Relaxed structures: In0.375Al0.1875Ga0.4375As/GaAs0.1875Sb0.8125 on InP(110)

Each layer is strained to the substrate's lattice, and an alloy is one quasirandom cell.

A superlattice of the two layers (Al6As38Ga46In12Sb26), relaxed in r2SCAN:
128
Lattice="8.3226 0 0 0 11.77 0 0 0 33.6105" pbc="T T T"
In 8.304 5.779 1.031
As 2.087 10.402 0.97
As 2.179 4.337 1.065
As 6.142 4.302 1.097
Al 4.182 5.785 1.14
As 6.229 10.322 1.071
Al 4.174 11.718 1.082
Al 8.306 11.708 1.114
Ga 2.119 2.831 3.021
In 2.12 8.797 3.043
Ga 6.207 8.813 3.037
As 4.16 1.402 3.068
As 0.002 1.46 3.073
Ga 6.207 2.815 3.068
As 4.267 7.251 3.123
As 8.219 7.42 3.057
As 2.175 4.33 4.97
As 6.226 10.334 4.983
Ga 8.286 0 5.082
As 6.153 4.216 5.106
Ga 4.202 5.747 5.097
In 8.288 5.757 5.065
As 2.085 10.444 5.078
Ga 4.187 11.753 5.082
In 2.104 2.825 7.128
Ga 6.206 2.809 7.14
In 2.124 8.801 7.119
In 6.207 8.793 7.124
As 4.26 1.31 7.155
As 8.215 1.36 7.155
As 4.164 7.119 7.156
As 0.007 7.289 7.16
As 6.147 4.226 9.172
Al 4.195 5.752 9.218
As 2.085 10.439 9.165
Al 4.186 11.73 9.214
Al 8.29 11.745 9.213
As 2.175 4.33 9.29
In 8.288 5.764 9.266
As 6.229 10.329 9.269
As 4.163 1.394 11.223
As 8.32 1.448 11.22
Ga 2.117 2.815 11.224
Ga 6.208 2.806 11.191
As 4.277 7.25 11.203
In 2.123 8.808 11.213
Ga 6.209 8.828 11.221
As 8.216 7.423 11.288
As 2.181 4.337 13.142
As 6.145 4.222 13.203
Ga 4.198 5.748 13.188
As 6.226 10.326 13.179
Ga 8.294 11.752 13.239
In 8.29 5.733 13.284
As 2.089 10.441 13.257
Ga 4.185 11.764 13.263
Ga 6.232 2.822 15.228
As 4.142 7.114 15.24
As 4.24 1.385 15.31
As 8.241 1.414 15.273
In 2.087 2.916 15.343
In 6.23 8.711 15.26
In 2.1 8.758 15.251
As 0.027 7.209 15.428
Ga 4.078 5.815 17.344
Ga 4.187 0.072 17.382
Ga 8.305 0.196 17.424
Sb 6.273 4.375 17.371
As 2.033 4.458 17.507
Ga 0.063 5.936 17.506
Sb 6.283 10.341 17.503
Sb 2.05 10.386 17.488
As 0.024 1.553 19.512
Sb 4.154 1.552 19.527
Ga 1.997 3.029 19.521
As 0.015 7.368 19.547
Sb 4.153 7.362 19.481
Ga 6.345 2.95 19.561
Ga 1.99 8.826 19.581
Ga 6.341 8.796 19.598
Ga 0.02 0.178 21.592
Ga 0.011 6.046 21.625
Ga 4.148 0.079 21.684
Sb 2.048 4.455 21.734
Sb 6.277 4.47 21.691
Ga 4.153 5.952 21.678
Sb 2.05 10.336 21.709
Sb 6.277 10.346 21.722
Sb 0.014 1.526 23.883
Sb 4.143 1.545 23.884
Ga 6.261 3.05 23.89
Sb 0.016 7.378 23.89
Sb 4.145 7.384 23.892
Ga 2.061 8.943 23.91
Ga 6.262 8.917 23.929
Ga 2.053 3.117 24.01
Ga 4.168 0.07 26.054
Ga 8.319 0.172 26.146
As 2.035 4.468 26.087
Sb 6.263 4.458 26.091
Ga 4.057 5.861 26.062
Ga 0.079 5.957 26.111
Sb 6.276 10.345 26.11
Sb 2.049 10.358 26.099
Ga 1.992 3.052 28.127
As 0.023 7.373 28.145
As 0.023 1.571 28.185
Sb 4.147 1.571 28.172
Ga 6.34 2.967 28.243
Sb 4.142 7.363 28.205
Ga 1.988 8.827 28.218
Ga 6.338 8.784 28.21
Ga 0.006 6.075 30.224
Ga 4.152 0.07 30.293
Ga 0.006 0.198 30.252
Sb 2.042 10.349 30.344
Sb 6.276 10.349 30.334
Sb 2.038 4.459 30.366
Sb 6.283 4.474 30.4
Ga 4.154 5.954 30.393
Sb 8.321 7.466 32.438
Sb 4.172 1.468 32.514
Sb 8.312 1.49 32.558
Ga 2.088 3.03 32.594
Ga 6.236 3.044 32.61
Sb 4.165 7.391 32.604
Ga 2.089 8.989 32.587
Ga 6.234 8.999 32.606
